Relaxed structures: amorphous La67Hf25Ta8 oxide

A learned potential made each cell by melting and quenching, and DFT then relaxed it at 0 K.

A cell of the glass, with its volume free (Hf9La25O63Ta3), relaxed in r2SCAN+rVV10:
100
Lattice="11.4567 0 0 0 11.4567 0 0 0 11.4567" pbc="T T T"
O 10.703 2.03 0.099
O 4.702 3.972 0.224
O 2.136 1.299 0.407
Ta 7.801 6.241 0.414
O 3.312 6.595 0.621
O 8.232 4.361 0.813
O 5.961 6.458 0.977
O 0.723 8.986 1.132
Hf 0.927 2.678 1.28
La 0.914 6.148 1.339
La 3.081 8.808 1.522
O 5.24 10.083 1.467
O 10.832 4.128 1.668
La 9.218 1.145 1.889
O 8.427 7.127 1.94
La 4.308 0.647 2.044
O 8.568 10.317 1.999
O 6.757 1.638 2.145
O 2.174 4.073 2.176
La 4.329 5.362 2.577
O 0.913 1.629 2.984
O 6.664 4.651 3.008
La 10.278 8.964 2.997
O 2.513 7.08 3.13
O 11.092 6.757 3.161
La 9.192 5.241 3.292
O 4.664 2.804 3.358
O 2.325 10.677 3.361
La 6.743 9.875 3.538
O 8.669 2.841 3.55
Ta 6.585 2.932 3.612
O 10.392 11.409 3.723
O 4.925 11.323 4.191
La 2.393 2.974 4.282
O 5.274 8.202 4.301
Hf 0.801 0.021 4.377
O 8.634 8.547 4.667
O 4.435 5.257 4.994
La 1.249 6.922 5.036
O 0.239 9.404 5.132
O 7.415 11.426 5.235
O 7.42 5.917 5.308
La 3.667 9.75 5.348
O 1.548 4.673 5.387
La 9.129 1.424 5.452
O 6.781 2.809 5.519
O 10.225 5.88 5.585
O 0.516 1.792 5.701
Hf 5.603 6.756 5.665
Hf 8.785 7.184 6.152
O 3.291 2.229 6.307
O 1.704 11.023 6.307
O 3.379 7.609 6.464
La 5.41 1.226 6.705
La 11.178 4.127 6.793
O 6.856 8.012 6.859
O 9.793 11.278 7.026
La 3.645 4.537 7.139
Hf 11.345 10.046 7.126
O 9.334 2.862 7.231
La 7.671 10.182 7.163
O 4.923 10.45 7.204
O 9.87 8.587 7.293
Hf 1.773 1.301 7.451
O 5.574 5.91 7.58
O 1.272 5.959 7.732
La 7.37 4.122 7.884
O 8.476 6.368 8.108
O 7.282 0.819 8.247
O 1.625 3.23 8.34
O 5.243 3.133 8.39
O 0.349 0.347 8.569
O 0.74 9.053 8.646
O 3.232 0.763 8.711
La 2.71 7.819 8.731
Hf 6.681 7.327 8.835
La 9.448 1.13 9.185
O 10.802 4.613 9.227
O 6.77 9.388 9.207
Ta 1.206 5.043 9.464
O 3.23 5.195 9.497
La 10.239 7.618 9.493
La 4.739 10.624 9.641
O 4.849 7.58 9.719
O 8.571 3.24 9.903
O 6.67 5.5 10.108
La 3.362 2.56 10.24
O 0.985 6.717 10.31
O 9.912 9.956 10.266
O 7.991 7.654 10.554
O 2.874 9.588 10.589
La 0.792 10.579 10.729
Hf 4.717 5.832 10.844
O 4.981 1.034 11.063
O 1.183 4.014 11.101
Hf 9.994 4.038 11.129
La 6.681 2.633 11.207
O 8.176 0.759 11.255
O 9.882 6.055 11.325
La 7.794 9.943 11.328

A cell of the glass, with its volume free (Hf9La25O63Ta3), relaxed in r2SCAN+rVV10:
100
Lattice="11.5084 0 0 0 11.5084 0 0 0 11.5084" pbc="T T T"
O 7.158 4.726 0
La 8.573 9.442 0.34
Hf 6.863 6.723 0.46
O 10.853 8.159 0.454
La 6.363 1.216 0.631
O 4.301 11.069 0.695
O 2.289 8.444 0.879
O 6.528 8.652 0.92
O 9.844 11.221 1.125
La 0.469 3.711 1.242
O 9.717 4.544 1.248
O 1.029 5.984 1.54
O 4.932 6.458 1.538
La 0.477 10.129 1.471
O 5.679 3.475 1.726
O 8.225 2.084 1.829
Hf 7.752 4.024 1.874
O 2.184 0.368 2.01
O 7.804 6.185 2.242
La 10.313 6.843 2.634
Ta 3.881 11.178 2.596
O 11.299 2.071 2.689
O 5.305 0.859 2.803
O 9.072 8.971 2.759
La 2.535 7.207 3.01
O 0.572 8.404 3.15
O 4.027 9.375 3.137
La 9.458 0.712 3.226
O 2.292 3.102 3.297
Hf 1.328 1.294 3.759
La 4.695 2.955 3.776
O 7.066 4.08 3.821
La 6.033 6.288 3.802
O 0.1 11.142 3.9
O 7.402 11.003 4.027
O 3.207 0.394 4.39
Hf 8.261 9.151 4.533
O 3.979 5.389 4.564
O 0.107 5.951 4.582
O 6.556 8.269 4.869
O 9.622 7.672 5.168
O 2.463 7.997 5.247
O 8.704 1.822 5.329
La 1.675 4.378 5.303
O 9.44 4.594 5.366
La 0.454 9.147 5.374
O 0.963 2.032 5.615
La 4.39 9.16 5.584
Hf 7.134 0.457 5.774
Hf 7.672 3.741 5.764
O 6.162 2.226 5.88
O 8.808 10.518 6.005
O 3.703 3.239 6.148
O 6.455 5.306 6.14
Ta 10.391 6.095 6.223
O 5.514 10.929 6.553
La 3.308 1.026 6.845
La 10.423 2.454 6.836
Hf 4.48 5.044 6.765
O 4.684 7.145 7.02
O 2.251 10.206 7.028
O 11.406 4.526 7.126
O 0.201 7.215 7.127
O 2.57 5.371 7.386
O 10.671 9.641 7.483
O 8.314 3.481 7.711
O 9.111 6.355 7.705
O 7.56 0.425 7.851
Ta 9.067 10.593 7.982
La 2.552 7.611 8.068
O 7.605 9.267 8.239
O 10.239 0.665 8.318
La 6.645 6.978 8.342
O 1.887 1.642 8.636
O 5.274 4.608 8.568
Hf 5.925 10.621 8.741
O 4.649 0.671 8.81
La 6.414 2.516 8.824
La 0.805 10.82 8.799
O 4.643 9.151 9.069
La 1.353 4.26 9.198
La 10.316 7.803 9.157
O 1.079 8.563 9.705
O 9.654 10.15 9.814
La 9.187 4.578 10.235
O 11.343 5.897 10.175
O 2.597 6.239 10.243
O 8.077 2.334 10.438
O 11.02 3.15 10.435
O 5.569 6.8 10.402
O 6.786 10.943 10.517
O 8.351 7.152 10.618
La 2.959 1.239 10.736
La 9.988 1.102 10.768
O 5.017 2.459 10.772
O 0.823 0.056 10.983
O 2.361 3.428 11.239
La 4.48 4.683 11.294
Hf 1.102 7.145 11.315
La 4.436 8.73 11.436

A cell of the glass, with its volume free (Hf10La25O65Ta3), relaxed in r2SCAN+rVV10:
103
Lattice="11.5601 0 0 0 11.5601 0 0 0 11.5601" pbc="T T T"
O 8.706 6.995 0.078
O 0.534 1.581 0.171
La 10.72 5.488 0.228
O 6.406 1.209 0.445
O 11.532 7.722 0.456
O 8.192 10.288 0.615
O 1.431 4.733 0.798
O 3.992 10.958 0.896
O 9.116 1.14 1.068
O 2.33 8.084 1.097
La 7.57 3.166 1.33
O 9.896 3.731 1.731
Hf 2.811 6.036 1.662
O 10.68 9.813 1.69
O 6.208 9.165 2.146
La 4.281 1.573 2.174
Ta 0.583 8.54 2.161
La 11.512 2.035 2.265
O 4.532 6.847 2.275
La 8.037 7.588 2.425
La 3.897 9.094 2.558
Hf 9.028 11.131 2.555
O 7.721 5.165 2.748
O 10.22 6.22 2.68
O 3.431 4.458 2.784
O 1.63 9.991 2.751
O 1.412 6.753 3.021
O 5.915 2.93 3.111
O 2.039 1.718 3.375
Ta 9.405 4.528 3.537
O 7.519 0.289 3.623
O 10.486 0.323 3.747
O 8.662 9.468 3.658
La 5.479 5.278 3.761
O 4.605 0.092 3.894
O 11.276 8.297 3.887
O 11.38 4.035 4.018
O 8.747 2.897 4.218
O 6.646 7.394 4.433
Hf 11.384 6.37 4.511
La 6.337 9.951 4.53
La 2.289 3.786 4.699
La 2.387 11.248 4.712
O 3.815 9.202 4.991
O 9.527 5.589 5.14
La 6.57 1.84 5.197
La 10.333 9.733 5.38
O 1.341 5.719 5.674
La 10.504 2.061 5.833
O 4.094 5.486 5.799
O 6.549 4.414 6.045
O 0.925 9.832 6.031
O 3.857 2.617 6.216
O 11.04 7.299 6.407
La 2.693 7.667 6.359
La 6.813 6.924 6.634
O 6.302 11.059 6.617
O 8.389 1.651 6.739
O 1.202 2.83 6.682
O 8.444 8.754 6.86
O 2.625 0.041 6.979
O 10.683 0.052 6.957
Hf 4.812 4.175 7.187
O 4.937 7.942 7.641
Hf 2.595 1.857 7.796
O 10.344 3.421 7.81
La 0.539 5.025 7.842
O 5.986 2.629 7.9
Hf 9.906 7.627 7.94
La 8.325 11.166 7.87
La 8.093 3.69 8.036
La 4.44 10.325 8.018
Hf 0.718 10.609 8.004
O 2.208 9.215 8.166
O 10.516 9.445 8.429
O 8.371 6.333 8.461
O 2.674 6.417 8.53
O 5.757 5.415 8.604
O 3.408 3.547 8.827
O 1.044 0.966 8.894
O 3.807 0.716 9.256
O 11.16 6.807 9.324
Hf 4.563 6.905 9.409
O 6.806 10.983 9.827
O 8.038 1.969 9.913
La 10.719 2.149 9.932
O 0.721 3.974 9.896
La 5.405 2.283 10.064
O 4.013 8.797 10.093
O 9.582 11.477 10.069
La 1.705 7.966 10.196
O 0.764 10.116 10.229
O 9.131 4.464 10.41
Hf 7.592 5.874 10.406
O 6.214 7.384 10.517
Hf 2.503 4.089 10.763
La 10.129 9.311 11.014
La 2.251 0.173 11.055
Ta 8.009 0.424 11.119
O 3.463 5.872 11.078
O 6.501 4.363 11.209
O 3.427 2.514 11.534
La 5.775 9.577 11.481

A cell of the glass, with its volume free (Hf9La25O63Ta3), relaxed in r2SCAN+rVV10:
100
Lattice="11.5692 0 0 0 11.5692 0 0 0 11.5692" pbc="T T T"
O 0.471 8.297 0.115
Hf 1.544 1.003 0.154
O 6.71 3.414 0.289
O 5.897 7.989 0.412
La 4.896 10.442 0.495
La 7.897 1.402 0.674
O 9.733 6.994 0.727
Hf 4.213 6.863 0.781
O 3.281 8.718 0.819
La 4.546 2.795 0.9
Ta 11.055 3.441 0.861
O 11.543 11.46 1.083
Hf 0.168 6.598 1.198
La 7.906 8.787 1.31
La 8.028 5.203 1.402
O 2.253 6.242 1.427
O 2.92 0.157 1.458
O 5.849 0.987 1.655
O 0.981 2.505 1.73
O 5.075 5.26 1.699
O 8.977 10.84 1.727
La 1.479 9.722 2.016
O 10.677 4.905 2.175
O 9.923 2.197 2.259
Hf 10.355 0.27 2.702
O 5.939 9.801 2.688
O 7.825 7.142 2.913
O 0.222 7.505 2.98
O 4.086 2.594 3.189
O 7.817 3.787 3.406
La 5.039 0.23 3.729
La 2.417 6.598 3.83
O 2.606 9.049 3.811
O 0.274 11.11 3.793
La 1.886 2.454 3.909
La 5.571 4.18 4.036
La 9.835 6.664 4.115
O 9.211 0.683 4.44
Hf 9.365 2.886 4.416
O 4.645 6.365 4.635
La 6.16 8.312 4.642
O 1.742 4.612 4.772
O 11.335 2.474 4.944
O 9.776 4.695 5.245
O 6.197 1.455 5.276
O 7.442 10.19 5.527
O 4.201 10.349 5.508
O 8.121 7.211 5.632
Hf 2.27 9.756 5.632
O 3.373 2.358 5.983
O 2.162 7.569 5.961
O 1.853 0.231 6.071
La 11.076 0.236 6.07
Hf 7.764 0.516 6.091
O 0.157 9.472 6.198
O 8.694 2.433 6.275
O 5.858 4.376 6.268
O 11.043 6.82 6.415
La 0.237 4.419 6.571
La 8.063 5.148 7.04
La 4.204 6.136 6.995
O 5.239 8.009 7.022
La 8.976 8.831 7.053
Ta 0.741 7.883 7.337
Ta 2.285 1.695 7.357
La 5.413 2.498 7.571
O 9.199 11.345 7.6
O 0.317 1.794 7.708
O 2.361 9.306 7.72
La 4.848 10.303 7.746
O 6.654 0.545 7.861
O 2.227 3.606 7.944
O 7.087 9.522 8.289
O 3.61 0.934 8.377
O 10.217 4.626 8.398
O 8.524 7.046 8.387
O 6.034 5.68 8.546
O 1.559 6.535 8.491
O 7.559 3.266 8.81
O 11.18 8.536 8.818
La 9.937 2.439 9.123
Hf 7.79 11.07 9.352
La 6.407 7.716 9.576
O 4.705 3.624 9.807
La 10.015 6.465 9.925
O 4.518 9.447 9.87
Hf 6.528 4.361 10.037
La 2.417 4.498 10.037
La 2.375 8.657 10.053
O 9.239 0.549 10.352
O 3.846 6.471 10.484
O 8.532 9.397 10.485
O 1.48 10.926 10.537
O 6.526 0.046 10.747
La 10.742 10.214 10.74
O 7.648 5.902 10.778
O 0.016 2.247 10.909
O 2.741 2.453 11.109
O 0.263 4.971 11.386
O 9.365 3.492 11.525

A cell of the glass, with its volume free (Hf9La25O63Ta3), relaxed in r2SCAN+rVV10:
100
Lattice="11.5189 0 0 0 11.5189 0 0 0 11.5189" pbc="T T T"
O 0.546 9.22 0.012
Ta 4.906 11.299 0.054
O 3.628 9.832 0.426
La 2.031 2.242 0.697
O 0.535 5.571 0.686
O 9.559 4.572 1.141
O 6.445 0.275 1.203
O 9.342 9.056 1.2
La 1.737 7.382 1.433
Hf 10.901 10.517 1.41
La 8.214 6.723 1.49
O 3.952 0.625 1.564
La 8.82 2.409 1.617
O 6.692 3.069 1.556
O 4.118 3.199 1.62
O 0.914 0.309 1.683
O 3.921 6.472 1.808
O 6.23 8.266 1.895
O 9.6 0.09 2.536
Hf 5.481 1.766 2.512
O 1.144 3.399 2.496
Hf 11.198 4.82 2.473
La 2.579 10.554 2.593
O 0.488 9.297 2.742
La 7.465 10.214 2.799
O 9.845 6.238 3.159
La 3.091 4.343 3.311
O 6.832 5.898 3.323
Hf 5.199 7.086 3.317
O 9.964 3.365 3.433
O 1.085 6.094 3.455
O 7.297 1.451 3.588
O 3.468 8.549 3.699
O 5.431 11.004 3.986
O 4.31 2.189 4.155
La 10.648 8.095 4.285
O 8.544 8.926 4.332
La 10.059 1.221 4.658
O 4.237 5.843 4.709
La 8.408 4.831 4.794
O 5.804 8.297 4.841
O 2.857 11.203 4.825
Hf 4.388 9.664 5.184
O 0.709 1.498 5.601
Hf 2.875 1.644 5.601
O 2.236 3.616 5.642
La 6.3 1.066 5.72
La 2.329 6.752 5.849
O 9.609 6.55 5.874
O 10.484 10.503 5.861
O 7.062 3.282 6.023
O 10.046 3.221 6.21
La 7.58 8.198 6.273
O 8.518 0.697 6.404
O 0.289 7.911 6.485
O 3.038 8.915 6.539
La 1.202 10.393 6.462
Hf 0.432 3.3 6.686
La 5.153 4.601 6.688
O 6.985 6.081 6.656
O 4.427 2.237 6.806
O 5.723 10.221 6.788
O 0.616 5.298 7.177
O 2.505 0.547 7.311
Ta 10.657 6.644 7.53
Hf 9.571 10.991 7.596
O 3.442 5.897 7.688
La 8.297 2.961 7.981
O 9.321 7.947 8.105
O 9.534 5.13 8.353
O 0.635 2.603 8.51
O 6.497 0.654 8.581
O 11.419 10.609 8.608
O 9.685 1.123 8.742
O 8.129 10.181 8.74
Ta 6.035 10.258 8.687
O 6.278 4.223 8.822
La 3.627 1.677 8.91
O 6.095 8.326 8.885
La 7.423 6.272 9.088
O 0.041 6.953 9.285
La 2.142 5.551 9.419
O 4.299 10.716 9.51
Hf 11.477 1.072 9.812
La 2.086 9.643 9.93
O 1.849 0.537 10.317
O 3.178 3.651 10.289
La 10.04 8.688 10.314
La 7.992 0.565 10.531
O 8.284 2.812 10.561
La 10.424 4.689 10.599
O 2.837 7.451 10.627
O 5.063 1.464 10.781
O 9.073 6.7 10.806
O 6.357 10.185 10.816
O 10.233 11.378 11.117
O 11.346 2.5 11.18
La 5.551 3.869 11.209
O 6.387 6.059 11.245
La 5.061 7.879 11.364

A cell of the glass, with its volume free (Hf10La25O65Ta3), relaxed in r2SCAN+rVV10:
103
Lattice="11.695 0 0 0 11.695 0 0 0 11.695" pbc="T T T"
O 11.261 2.756 0.296
O 5.713 4.07 0.338
O 6.176 6.771 0.252
O 3.094 7.461 0.398
O 8.852 8.483 0.442
O 3.817 10.423 0.497
O 4.679 1.313 0.597
La 11.56 0.367 0.819
O 2.062 4.704 0.998
O 8.524 4.974 0.995
La 8.366 10.568 1.163
Hf 2.998 0.442 1.373
Ta 6.737 5.288 1.465
O 0.216 7.507 1.477
La 4.956 8.291 1.739
Hf 1.925 6.592 1.843
O 6.112 10.509 1.807
La 9.602 6.883 2.039
La 4.073 3.392 2.143
O 4.559 5.834 2.149
O 1.959 2.119 2.171
O 1.495 11.114 2.366
La 0.062 3.534 2.691
O 7.185 6.719 2.723
O 10.15 10.701 2.672
O 6.491 4.047 2.968
O 2.622 8.022 3.169
O 4.04 0.892 3.268
O 10.243 1.745 3.38
O 1.311 5.503 3.44
O 10.08 4.927 3.51
La 0.354 9.221 3.479
O 10.372 7.633 4.033
La 8.377 3.165 4.109
O 5.091 8.426 4.085
La 5.584 11.001 4.11
O 7.69 0.66 4.394
La 1.77 0.766 4.39
O 3.831 3.997 4.411
Hf 9.744 0.009 4.482
La 5.595 5.908 4.474
O 0.975 3.041 4.791
O 3.31 10.397 4.806
Ta 3.292 8.536 5.06
O 11.617 11.114 5.099
Hf 2.068 4.861 5.172
Hf 10.247 6.094 5.294
O 8.888 10.056 5.366
O 8.588 5.008 5.613
O 3.357 6.466 5.647
O 1.429 8.612 5.588
O 6.669 2.819 5.941
La 4.294 2.211 6.038
O 0.238 5.373 6.148
O 9.502 1.321 6.231
O 5.608 0.143 6.342
Hf 7.461 1.013 6.595
O 2.167 0.953 6.671
O 5.97 6.038 6.678
O 4.299 8.581 6.747
O 2.562 3.739 6.772
O 9.927 7.391 6.851
La 0.013 2.58 7.089
Hf 8.865 9.135 7.112
La 0.736 10.178 7.313
La 7.555 4.449 7.626
Hf 4.375 6.709 7.675
O 7.8 11.02 7.766
O 7.287 8.395 8.045
La 5.519 10.047 8.229
O 4.281 2.32 8.34
O 10.149 3.967 8.305
O 11.659 0.586 8.431
O 7.546 2.012 8.443
O 10.162 9.869 8.429
O 2.606 5.978 8.543
La 0.077 6.231 8.468
O 2.805 10.321 8.498
Hf 3.102 3.985 8.645
O 4.95 4.906 8.791
La 9.447 0.397 9.1
La 2.514 0.782 9.142
O 1.355 2.989 9.135
O 0.769 8.349 9.077
O 4.729 7.731 9.375
O 4.89 0.103 9.846
O 7.609 5.012 9.856
O 9.906 6.757 10.021
La 5.845 2.496 10.212
La 7.571 7.412 10.167
La 2.597 9.036 10.396
O 0.373 5.007 10.523
La 9.769 4.404 10.565
O 3.387 3.556 10.668
La 10.807 8.925 10.672
O 6.354 9.685 10.825
La 4.27 5.777 10.976
Hf 1.354 3.413 11.223
O 9.856 11.162 11.192
O 0.854 10.229 11.327
O 7.153 0.656 11.455
O 1.898 1.201 11.462
Ta 5.577 11.257 11.556
